Relaxed structures: HfAg3S4

In HfAg3S4, one Hf atom in 4 was replaced by Sc, V or Zr. All runs used one cell of 32 atoms, in which the atoms and the lattice relaxed.

HfAg3S4 (P-43m), relaxed in PBEsol:
{"group": "P-43m", "cell": {"a": 5.997}, "sites": [["Ag", "3c", 0, 0.5, 0.5], ["Hf", "1b", 0.5, 0.5, 0.5], ["S", "4e", 0.2701, 0.2701, 0.7299]]}

HfAg3S4 (P-43m), relaxed in HSE06:
{"group": "P-43m", "cell": {"a": 6.169}, "sites": [["Ag", "3c", 0, 0.5, 0.5], ["Hf", "1b", 0.5, 0.5, 0.5], ["S", "4e", 0.2765, 0.2765, 0.7235]]}

HfAg3S4 (P-43m), relaxed in HISS:
{"group": "P-43m", "cell": {"a": 6.173}, "sites": [["Ag", "3c", 0, 0.5, 0.5], ["Hf", "1b", 0.5, 0.5, 0.5], ["S", "4e", 0.2777, 0.2777, 0.7223]]}

Sc substituting for Hf in HfAg3S4 (P-43m), 1 in 4, relaxed in r2SCAN:
{"group": "I-43m", "cell": {"a": 12.18}, "sites": [["Ag", "12d", 0, 0.25, 0.5], ["Ag", "12e", 0, 0, 0.248], ["Hf", "6b", 0, 0, 0.5], ["S", "8c", 0.1142, 0.1142, 0.1142], ["S", "24g", 0.113, 0.113, 0.6143], ["Sc", "2a", 0, 0, 0]]}

Sc substituting for Hf in HfAg3S4 (P-43m), 1 in 4, relaxed in PBEsol:
{"group": "I-43m", "cell": {"a": 11.942}, "sites": [["Ag", "12d", 0, 0.25, 0.5], ["Ag", "12e", 0, 0, 0.2478], ["Hf", "6b", 0, 0, 0.5], ["S", "8c", 0.1165, 0.1165, 0.1165], ["S", "24g", 0.1151, 0.1151, 0.6165], ["Sc", "2a", 0, 0, 0]]}

Sc substituting for Hf in HfAg3S4 (P-43m), 1 in 4, relaxed in HSE06:
{"group": "I-43m", "cell": {"a": 12.314}, "sites": [["Ag", "12d", 0, 0.25, 0.5], ["Ag", "12e", 0, 0, 0.2486], ["Hf", "6b", 0, 0, 0.5], ["S", "8c", 0.1121, 0.1121, 0.1121], ["S", "24g", 0.1115, 0.1115, 0.613], ["Sc", "2a", 0, 0, 0]]}

Sc substituting for Hf in HfAg3S4 (P-43m), 1 in 4, relaxed in HISS:
{"group": "I-43m", "cell": {"a": 12.322}, "sites": [["Ag", "12d", 0, 0.25, 0.5], ["Ag", "12e", 0, 0, 0.2486], ["Hf", "6b", 0, 0, 0.5], ["S", "8c", 0.1115, 0.1115, 0.1115], ["S", "24g", 0.1109, 0.1109, 0.6125], ["Sc", "2a", 0, 0, 0]]}

V substituting for Hf in HfAg3S4 (P-43m), 1 in 4, relaxed in r2SCAN:
{"group": "I-43m", "cell": {"a": 12.146}, "sites": [["Ag", "12d", 0, 0.25, 0.5], ["Ag", "12e", 0, 0, 0.248], ["Hf", "6b", 0, 0, 0.5], ["S", "8c", 0.1051, 0.1051, 0.1051], ["S", "24g", 0.1136, 0.1136, 0.6149], ["V", "2a", 0, 0, 0]]}

V substituting for Hf in HfAg3S4 (P-43m), 1 in 4, relaxed in PBEsol:
{"group": "I-43m", "cell": {"a": 11.925}, "sites": [["Ag", "12d", 0, 0.25, 0.5], ["Ag", "12e", 0, 0, 0.2475], ["Hf", "6b", 0, 0, 0.5], ["S", "8c", 0.1071, 0.1071, 0.1071], ["S", "24g", 0.1154, 0.1154, 0.6168], ["V", "2a", 0, 0, 0]]}

V substituting for Hf in HfAg3S4 (P-43m), 1 in 4, relaxed in HSE06:
{"group": "I-43m", "cell": {"a": 12.276}, "sites": [["Ag", "12d", 0, 0.25, 0.5], ["Ag", "12e", 0, 0, 0.2487], ["Hf", "6b", 0, 0, 0.5], ["S", "8c", 0.1028, 0.1028, 0.1028], ["S", "24g", 0.1122, 0.1122, 0.6133], ["V", "2a", 0, 0, 0]]}

V substituting for Hf in HfAg3S4 (P-43m), 1 in 4, relaxed in HISS:
{"group": "I-43m", "cell": {"a": 12.294}, "sites": [["Ag", "12d", 0, 0.25, 0.5], ["Ag", "12e", 0, 0, 0.2491], ["Hf", "6b", 0, 0, 0.5], ["S", "8c", 0.1018, 0.1018, 0.1018], ["S", "24g", 0.1115, 0.1115, 0.6125], ["V", "2a", 0, 0, 0]]}

Zr substituting for Hf in HfAg3S4 (P-43m), 1 in 4, relaxed in r2SCAN:
{"group": "I-43m", "cell": {"a": 12.213}, "sites": [["Ag", "12d", 0, 0.25, 0.5], ["Ag", "12e", 0, 0, 0.2496], ["Hf", "6b", 0, 0, 0.5], ["S", "8c", 0.1143, 0.1143, 0.1143], ["S", "24g", 0.1131, 0.3868, 0.3868], ["Zr", "2a", 0, 0, 0]]}

Zr substituting for Hf in HfAg3S4 (P-43m), 1 in 4, relaxed in PBEsol:
{"group": "I-43m", "cell": {"a": 11.992}, "sites": [["Ag", "12d", 0, 0.25, 0.5], ["Ag", "12e", 0, 0, 0.2497], ["Hf", "6b", 0, 0, 0.5], ["S", "8c", 0.116, 0.116, 0.116], ["S", "24g", 0.115, 0.115, 0.615], ["Zr", "2a", 0, 0, 0]]}

Zr substituting for Hf in HfAg3S4 (P-43m), 1 in 4, relaxed in HSE06:
{"group": "I-43m", "cell": {"a": 12.334}, "sites": [["Ag", "12d", 0, 0.25, 0.5], ["Ag", "12e", 0, 0, 0.2496], ["Hf", "6b", 0, 0, 0.5], ["S", "8c", 0.1126, 0.1126, 0.1126], ["S", "24g", 0.1118, 0.1118, 0.6118], ["Zr", "2a", 0, 0, 0]]}

Zr substituting for Hf in HfAg3S4 (P-43m), 1 in 4, relaxed in HISS:
{"group": "I-43m", "cell": {"a": 12.343}, "sites": [["Ag", "12d", 0, 0.25, 0.5], ["Ag", "12e", 0, 0, 0.2497], ["Hf", "6b", 0, 0, 0.5], ["S", "8c", 0.112, 0.112, 0.112], ["S", "24g", 0.1112, 0.3888, 0.3888], ["Zr", "2a", 0, 0, 0]]}
